Relaxed structures: Ia-3 Gd2O3(110) on P-43m Cu3VS4(110)

1 cell of Gd2O3(110) on 2 of Cu3VS4(110), with [1-11] along [1-11]; the film is strained by −0.3% and −0.3% in the plane and +0.3% along its normal. The learned potential PET-MAD placed the film on the substrate, for up to three pairs of terminations. DFT then relaxed up to 6 Å on each side of the interface, with the rest of the substrate held and the rest of the film rigid, and the same atoms of each slab alone.

The interface (36 Cu, 40 Gd, 60 O, 48 S and 12 V atoms), relaxed in r2SCAN+rVV10:
196
Lattice="5.3421 7.5549 0 -5.3421 7.5549 0 0 0 56" pbc="T T F"
S -1.387 7.675 7.325
S 3.956 7.675 7.325
Cu -2.44 9.541 7.688
Cu 2.902 9.541 7.688
Cu 0 0.023 9.136
S -3.916 5.793 9.098
S 1.426 5.793 9.098
V -2.674 7.538 9.132
V 2.669 7.538 9.132
Cu 0 7.578 9.136
S -3.98 9.416 9.22
S 1.362 9.416 9.22
S -1.402 7.523 10.937
S 3.94 7.523 10.937
Cu -2.714 5.657 11.026
Cu 2.628 5.657 11.026
S -1.4 3.78 11.142
Cu -2.647 9.424 11.064
Cu 2.695 9.424 11.064
S -1.4 11.335 11.142
S 1.397 1.975 12.94
V -2.671 3.777 12.94
Cu 0 3.777 12.94
V 2.671 3.777 12.94
S -3.945 5.579 12.94
S 1.397 5.58 12.94
S 1.397 9.53 12.94
Cu 0 11.332 12.94
S -1.397 3.777 14.742
S -1.397 11.332 14.742
Cu -2.671 5.666 14.829
Cu 2.671 5.666 14.829
Cu -2.671 9.444 14.829
Cu 2.671 9.444 14.829
S -1.397 7.555 14.916
S 3.945 7.555 14.916
Cu 0 0 16.718
S -3.945 5.753 16.718
S 1.397 5.753 16.718
V -2.671 7.555 16.718
Cu 0 7.555 16.718
V 2.671 7.555 16.718
S -3.945 9.357 16.718
S 1.397 9.357 16.718
S -1.397 7.555 18.52
S 3.945 7.555 18.52
Cu -2.671 5.666 18.607
Cu 2.671 5.666 18.607
Cu -2.671 9.444 18.607
Cu 2.671 9.444 18.607
S -1.397 3.777 18.693
S -1.397 11.332 18.693
S 1.397 1.975 20.495
V -2.671 3.777 20.495
Cu 0 3.777 20.495
V 2.671 3.777 20.495
S -3.945 5.579 20.495
S 1.397 5.58 20.495
S 1.397 9.53 20.495
Cu 0 11.332 20.495
S -1.397 3.777 22.297
S -1.397 11.332 22.297
Cu -2.671 5.666 22.384
Cu 2.671 5.666 22.384
Cu -2.671 9.444 22.384
Cu 2.671 9.444 22.384
S -1.397 7.555 22.471
S 3.945 7.555 22.471
S 1.369 5.769 24.215
Cu -0.006 7.567 24.248
S 1.367 9.372 24.244
S -3.928 5.745 24.326
V -2.663 7.543 24.282
V 2.649 7.575 24.251
S -3.938 9.342 24.272
Cu -0.005 15.098 24.293
Cu 2.656 5.676 26.058
S -1.361 7.555 26.066
S 3.895 7.579 26.07
Cu -2.59 9.458 26.11
S -1.351 11.395 26.122
S -1.461 3.721 26.246
Cu 2.538 9.44 26.184
Cu -2.643 5.68 26.258
S 1.23 5.545 27.835
V 2.672 3.821 27.89
Cu 0.058 11.55 27.948
Cu 0.019 3.586 27.973
S -3.767 9.516 28.035
S 1.277 9.612 28.081
V 2.701 11.258 28.118
S -3.667 5.652 28.333
S -1.453 11.629 29.643
Cu 2.26 5.571 29.721
S -1.333 3.302 29.79
Cu -2.291 5.286 30.294
O 1.973 5.842 31.516
Gd 0.463 11.131 31.52
O 1.305 2.218 31.628
O -3.831 5.587 31.721
O -0.935 6.107 31.657
Gd -4.617 7.714 31.668
Gd 0.672 7.735 31.666
O -0.837 9.293 31.769
O 1.933 9.625 31.848
Gd 0.371 4.186 31.906
O 4.441 7.632 33.1
Gd -2.348 9.836 33.198
O -0.774 11.68 33.276
O -1.253 3.782 33.434
Gd -2.302 5.803 33.449
Gd 3.046 5.833 33.508
O -3.409 7.818 33.525
O 1.504 7.525 33.746
Gd 3.041 9.358 33.724
O 1.625 4.093 33.805
O -0.831 6.063 35.222
Gd -4.973 7.468 35.164
O -1.308 9.517 35.242
O -3.698 5.508 35.315
Gd 0.006 3.95 35.404
Gd 0.012 11.485 35.403
O 1.645 9.923 35.461
O -0.796 1.812 35.567
O 4.087 5.942 35.552
Gd 0.335 7.965 35.632
O 1.633 3.868 36.972
Gd -2.322 6.067 37.05
O -3.836 7.876 37.066
O 1.962 7.563 37.201
Gd -2.324 9.604 37.292
Gd 3.019 9.605 37.291
O -1.266 4.093 37.381
Gd 3.017 5.588 37.532
O -0.81 11.335 37.519
O -0.935 7.788 37.612
Gd 0.343 3.699 38.951
O -3.366 5.733 39.038
O 1.52 9.826 39.03
O -0.942 1.726 39.117
Gd -4.655 7.71 39.193
Gd 0.686 7.711 39.195
O -3.384 9.693 39.343
O -0.943 13.693 39.267
O 1.511 5.593 39.361
Gd 0.353 11.728 39.431
O -0.944 7.639 40.772
O -0.812 4.104 40.867
Gd 3.025 9.841 40.854
O -1.261 11.34 40.998
Gd -2.324 5.827 41.093
Gd 3.02 5.826 41.093
O 1.961 7.869 41.188
O -3.833 7.549 41.319
Gd -2.328 9.367 41.33
O 1.642 11.57 41.413
O -1.263 1.964 42.842
Gd 0.344 7.48 42.754
O -0.812 13.617 42.825
O 1.64 5.517 42.918
Gd 0.007 3.945 42.993
Gd 0.011 11.498 42.99
O 1.638 2.374 43.067
O -1.277 5.922 43.146
Gd -4.989 7.957 43.234
O -0.824 9.384 43.156
O 1.636 11.43 44.515
Gd 3.023 6.086 44.606
O 1.523 7.891 44.599
O -3.372 7.563 44.778
Gd -2.336 9.616 44.834
Gd 3.023 9.602 44.824
O -1.283 11.661 44.912
O -0.836 3.778 45.097
Gd -2.34 5.569 45.052
O 4.426 7.811 45.175
O 1.894 5.747 46.523
Gd 0.294 11.255 46.485
O 1.503 2.305 46.577
O -0.94 9.307 46.586
Gd 0.646 7.726 46.721
O -0.968 6.119 46.828
Gd -4.629 7.738 46.812
O 1.941 9.678 46.815
O -3.826 5.592 46.888
Gd 0.278 4.144 47.103
O 4.35 7.683 48.199
O -0.916 11.705 48.228
Gd -2.381 9.945 48.263
Gd -2.364 5.83 48.412
Gd 2.946 5.804 48.429
O -1.498 3.777 48.524
O -3.048 7.864 48.576
Gd 3.012 9.252 48.609
O 1.558 7.627 48.738
O 1.68 4.065 48.804

The strained slab of Ia-3 Gd2O3(110) alone (40 Gd and 60 O atoms), relaxed in r2SCAN+rVV10:
100
Lattice="5.3421 7.5549 0 -5.3421 7.5549 0 0 0 30.24" pbc="T T F"
O 1.284 2.252 6.423
O 2.002 5.837 6.39
Gd 0.41 11.184 6.419
O -0.86 9.362 6.487
O -3.964 5.636 6.634
Gd 0.717 7.713 6.636
Gd -4.649 7.735 6.661
O 1.927 9.754 6.745
Gd 0.439 4.273 6.83
O -0.801 6.179 6.812
O 4.406 7.675 8.055
Gd -2.334 9.831 8.051
O -0.786 11.65 8.179
O -1.238 3.787 8.333
Gd -2.336 5.777 8.303
Gd 3.038 5.846 8.372
O -3.419 7.853 8.451
O 1.64 4.071 8.697
O 1.532 7.566 8.68
Gd 3.029 9.405 8.665
O -0.851 6.065 10.14
Gd -4.994 7.471 10.098
O -1.323 9.518 10.125
O -3.725 5.517 10.239
Gd -0.007 3.968 10.312
Gd -0.009 11.496 10.32
O 1.624 9.938 10.388
O -0.815 1.83 10.485
O 4.071 5.941 10.462
Gd 0.311 7.962 10.547
O 1.617 3.876 11.885
Gd -2.338 6.075 11.963
O -3.852 7.884 11.979
O 1.946 7.571 12.114
Gd -2.34 9.613 12.205
Gd 3.003 9.613 12.204
O -1.282 4.101 12.294
Gd 3.001 5.596 12.445
O -0.827 11.344 12.431
O -0.952 7.796 12.525
Gd 0.326 3.707 13.864
O 1.504 9.834 13.943
O -0.958 1.734 14.03
O -3.382 5.741 13.951
Gd -4.671 7.718 14.105
Gd 0.67 7.719 14.107
O -0.959 13.701 14.18
O 1.495 5.601 14.273
O -3.4 9.701 14.256
Gd 0.337 11.736 14.344
O -0.961 7.647 15.685
O -0.828 4.112 15.78
Gd 3.009 9.849 15.767
O -1.277 11.348 15.91
Gd -2.34 5.835 16.006
Gd 3.004 5.834 16.005
O 1.945 7.877 16.101
O -3.849 7.557 16.232
Gd -2.344 9.376 16.243
O 1.626 11.578 16.326
Gd 0.328 7.488 17.667
O -0.828 13.625 17.738
O -1.279 1.972 17.755
O 1.624 5.525 17.83
Gd -0.009 3.953 17.906
Gd -0.006 11.506 17.903
O 1.621 2.382 17.98
O -1.293 5.93 18.059
Gd -5.005 7.965 18.147
O -0.84 9.392 18.068
O 1.62 11.438 19.428
Gd 3.007 6.094 19.519
O 1.507 7.899 19.512
O -3.388 7.571 19.691
Gd -2.352 9.624 19.747
Gd 3.007 9.61 19.737
O -1.299 11.669 19.825
O -0.852 3.786 20.009
Gd -2.356 5.577 19.965
O 4.409 7.819 20.088
O 1.877 5.755 21.436
Gd 0.278 11.263 21.398
O 1.486 2.313 21.49
O -0.956 9.316 21.499
Gd 0.63 7.734 21.634
O -0.984 6.127 21.741
Gd -4.646 7.746 21.725
O 1.925 9.686 21.728
O -3.842 5.6 21.801
Gd 0.262 4.152 22.016
O 4.334 7.691 23.112
O -0.932 11.713 23.141
Gd -2.397 9.953 23.176
Gd -2.381 5.838 23.325
Gd 2.929 5.812 23.342
O -1.514 3.785 23.437
O -3.064 7.872 23.489
Gd 2.995 9.26 23.522
O 1.664 4.073 23.717
O 1.542 7.635 23.65

The interface (36 Cu, 40 Gd, 60 O, 48 S and 12 V atoms), relaxed in r2SCAN+rVV10:
196
Lattice="5.3421 7.5549 0 -5.3421 7.5549 0 0 0 56" pbc="T T F"
S -1.387 7.675 7.424
S 3.956 7.675 7.424
Cu -2.44 9.541 7.787
Cu 2.902 9.541 7.787
Cu 0 0.023 9.235
S -3.916 5.793 9.197
S 1.426 5.793 9.197
V -2.674 7.538 9.231
V 2.669 7.538 9.231
Cu 0 7.578 9.235
S -3.98 9.416 9.319
S 1.362 9.416 9.319
S -1.402 7.523 11.036
S 3.94 7.523 11.036
Cu -2.714 5.657 11.124
Cu 2.628 5.657 11.124
S -1.4 3.78 11.241
Cu -2.647 9.424 11.162
Cu 2.695 9.424 11.162
S -1.4 11.335 11.241
S 1.397 1.975 13.039
V -2.671 3.777 13.039
Cu 0 3.777 13.039
V 2.671 3.777 13.039
S -3.945 5.579 13.039
S 1.397 5.58 13.039
S 1.397 9.53 13.039
Cu 0 11.332 13.039
S -1.397 3.777 14.841
S -1.397 11.332 14.841
Cu -2.671 5.666 14.928
Cu 2.671 5.666 14.928
Cu -2.671 9.444 14.928
Cu 2.671 9.444 14.928
S -1.397 7.555 15.015
S 3.945 7.555 15.015
Cu 0 0 16.817
S -3.945 5.753 16.817
S 1.397 5.753 16.817
V -2.671 7.555 16.817
Cu 0 7.555 16.817
V 2.671 7.555 16.817
S -3.945 9.357 16.817
S 1.397 9.357 16.817
S -1.397 7.555 18.619
S 3.945 7.555 18.619
Cu -2.671 5.666 18.706
Cu 2.671 5.666 18.706
Cu -2.671 9.444 18.706
Cu 2.671 9.444 18.706
S -1.397 3.777 18.792
S -1.397 11.332 18.792
S 1.397 1.975 20.594
V -2.671 3.777 20.594
Cu 0 3.777 20.594
V 2.671 3.777 20.594
S -3.945 5.579 20.594
S 1.397 5.58 20.594
S 1.397 9.53 20.594
Cu 0 11.332 20.594
S -1.397 3.777 22.396
S -1.397 11.332 22.396
Cu -2.671 5.666 22.483
Cu 2.671 5.666 22.483
Cu -2.671 9.444 22.483
Cu 2.671 9.444 22.483
S -1.397 7.555 22.57
S 3.945 7.555 22.57
S 1.366 5.75 24.342
Cu -0.006 7.547 24.338
V 2.644 7.555 24.34
S 1.35 9.353 24.287
S -3.908 5.758 24.438
V -2.653 7.561 24.394
S -3.929 9.356 24.4
Cu 0 15.102 24.399
Cu 2.579 9.45 26.144
S -1.337 7.586 26.166
S 3.882 7.58 26.163
S -1.363 3.704 26.251
Cu -2.543 5.675 26.322
Cu 2.547 5.732 26.271
Cu -2.576 9.501 26.258
S -1.415 11.481 26.255
S 1.181 9.608 27.942
V 2.697 11.158 28.05
Cu 0.094 11.622 27.972
Cu 0.07 3.541 28.088
V -2.591 11.431 28.113
S 1.25 5.546 28.172
S -3.639 9.547 28.262
S -3.57 5.611 28.39
S -1.442 2.934 29.679
S -1.233 11.796 29.802
Cu 2.3 5.443 30.103
Cu -2.346 4.938 30.196
O -0.865 5.385 31.406
O -0.959 8.886 31.497
Gd 0.582 10.514 31.502
Gd -4.794 6.999 31.709
Gd 0.411 7.175 31.688
O -0.091 1.479 31.806
O 1.601 12.518 31.794
Gd 0.462 3.583 31.896
O 1.954 5.477 31.936
O 1.879 8.887 32.045
Gd -2.131 5.423 33.305
O 4.437 6.785 33.296
O -3.443 7.347 33.407
Gd 3.602 8.931 33.429
O -0.486 10.948 33.383
Gd -1.837 9 33.501
O 1.916 3.049 33.593
O -0.933 3.528 33.645
O -0.526 7.022 33.694
Gd 3.201 4.946 33.761
O 1.961 9.044 35.109
O -3.279 5.024 35.221
Gd -4.792 6.827 35.202
O 1.603 5.346 35.338
Gd 0.552 3.292 35.429
Gd 0.561 10.836 35.425
O -0.507 1.245 35.494
O -0.97 9.141 35.649
Gd 0.557 7.335 35.664
O -0.838 12.68 35.728
Gd 3.221 9.207 37.082
O 2.065 3.069 37.154
O -0.824 3.614 37.246
O -3.728 7.168 37.171
Gd -2.458 5.187 37.322
Gd 2.888 5.188 37.319
O -0.827 6.757 37.395
O 2.053 7.303 37.484
O 1.6 10.765 37.475
Gd -2.112 8.729 37.562
O -0.832 12.818 38.902
Gd 0.555 3.065 38.98
O 4.383 8.81 38.996
O -0.503 9.123 39.131
Gd -4.788 7.082 39.222
Gd 0.555 7.081 39.221
O 1.612 5.038 39.312
O -3.275 5.351 39.449
O -3.4 8.898 39.542
Gd 0.552 11.098 39.462
Gd 3.22 5.433 40.882
O -0.489 3.399 40.968
O -0.945 6.86 40.96
O 1.935 7.405 41.047
Gd -1.779 8.975 41.125
Gd 3.564 8.976 41.123
O 1.934 10.548 41.197
O 4.835 6.993 41.274
O -0.954 11.093 41.291
Gd -2.112 4.958 41.361
O -3.409 9.047 42.702
O 2.066 5.027 42.797
Gd 0.56 6.845 42.784
O -3.725 5.346 42.928
Gd 0.553 3.305 43.023
Gd 0.555 10.86 43.023
O -0.504 8.818 43.119
O -0.955 1.582 43.249
O -0.823 5.116 43.343
Gd -4.793 7.319 43.26
Gd -2.143 9.213 44.634
O 1.639 7.184 44.711
O 2.081 10.614 44.694
O -0.829 11.197 44.791
Gd -2.464 5.215 44.865
Gd 2.889 5.19 44.858
O 4.502 6.76 44.946
O -3.301 7.316 45.029
O 1.586 3.225 45.057
Gd 3.235 8.709 45.077
O -0.814 5.334 46.435
O -0.888 8.814 46.434
Gd 0.593 10.639 46.494
O -0.491 1.547 46.675
Gd -4.776 7.026 46.839
Gd 0.582 7.1 46.778
O 1.635 12.586 46.804
O 2.071 5.359 46.961
Gd 0.552 3.54 47.083
O 1.969 8.906 47.099
Gd -2.005 5.536 48.279
O -3.248 7.416 48.296
Gd -1.756 8.955 48.439
Gd 3.621 8.982 48.436
O -0.527 10.96 48.355
O 4.255 6.872 48.479
O 2.049 3.065 48.597
Gd 3.328 4.854 48.639
O -1.201 3.504 48.669
O -0.483 7.104 48.704

The strained slab of Ia-3 Gd2O3(110) alone (40 Gd and 60 O atoms), relaxed in r2SCAN+rVV10:
100
Lattice="5.3421 7.5549 0 -5.3421 7.5549 0 0 0 30.24" pbc="T T F"
O -0.805 5.276 6.385
O -0.977 8.839 6.45
O -0.237 1.536 6.622
Gd 0.491 10.501 6.559
O 1.386 12.554 6.693
Gd 0.469 7.032 6.757
Gd -4.86 7.052 6.794
Gd 0.497 3.598 6.942
O 1.987 5.38 6.966
O 1.834 8.944 7.048
Gd -2.203 5.359 8.132
O 4.387 6.83 8.363
O -3.467 7.339 8.409
Gd 3.56 8.967 8.449
O -0.524 10.899 8.414
Gd -1.834 8.945 8.518
O 1.912 2.979 8.659
O -0.956 3.525 8.662
O -0.567 6.959 8.692
Gd 3.162 4.928 8.772
O 1.933 9.021 10.114
O -3.288 5.001 10.191
Gd -4.802 6.806 10.227
Gd 0.524 3.282 10.448
O 1.586 5.328 10.359
O -0.527 1.239 10.511
Gd 0.545 10.829 10.453
Gd 0.529 7.303 10.674
O -0.983 9.105 10.66
O -0.837 12.665 10.763
Gd 3.204 9.188 12.097
O 2.048 3.05 12.168
O -3.745 7.149 12.185
O -0.842 3.595 12.261
Gd -2.475 5.168 12.336
Gd 2.87 5.17 12.333
O -0.845 6.738 12.41
O 2.036 7.284 12.499
O 1.583 10.746 12.49
Gd -2.129 8.71 12.577
O -0.85 12.799 13.916
Gd 0.538 3.046 13.995
O 4.366 8.792 14.011
O -0.52 9.104 14.146
Gd -4.806 7.063 14.237
Gd 0.537 7.062 14.236
O 1.594 5.019 14.326
O -3.293 5.332 14.463
Gd 0.535 11.08 14.477
O -3.418 8.879 14.557
Gd 3.202 5.414 15.896
O -0.506 3.38 15.983
O -0.962 6.841 15.975
O 1.918 7.386 16.061
Gd -1.797 8.957 16.139
Gd 3.547 8.957 16.137
O 1.917 10.529 16.212
O 4.818 6.974 16.288
O -0.971 11.074 16.305
Gd -2.13 4.939 16.376
O -3.427 9.028 17.717
O 2.048 5.008 17.812
Gd 0.543 6.826 17.799
O -3.743 5.327 17.942
Gd 0.536 3.286 18.038
Gd 0.538 10.841 18.037
O -0.521 8.799 18.133
O -0.973 1.563 18.264
Gd -4.811 7.3 18.275
O -0.841 5.097 18.358
Gd -2.16 9.195 19.649
O 1.621 7.165 19.725
O 2.064 10.595 19.709
O -0.847 11.178 19.806
Gd -2.482 5.196 19.88
Gd 2.871 5.171 19.873
O 4.485 6.741 19.96
O -3.318 7.297 20.044
O 1.568 3.206 20.071
Gd 3.218 8.69 20.091
O -0.831 5.315 21.449
O -0.906 8.795 21.449
Gd 0.575 10.621 21.508
O -0.508 1.528 21.689
Gd 0.564 7.081 21.793
O 1.617 12.567 21.819
Gd -4.793 7.007 21.854
O 2.054 5.341 21.975
Gd 0.535 3.521 22.098
O 1.952 8.887 22.114
Gd -2.022 5.517 23.294
O -3.266 7.397 23.31
O -0.544 10.941 23.369
O 4.238 6.853 23.493
Gd -1.773 8.936 23.453
Gd 3.603 8.963 23.45
O 2.031 3.046 23.611
O -1.219 3.485 23.684
Gd 3.31 4.835 23.654
O -0.501 7.085 23.718
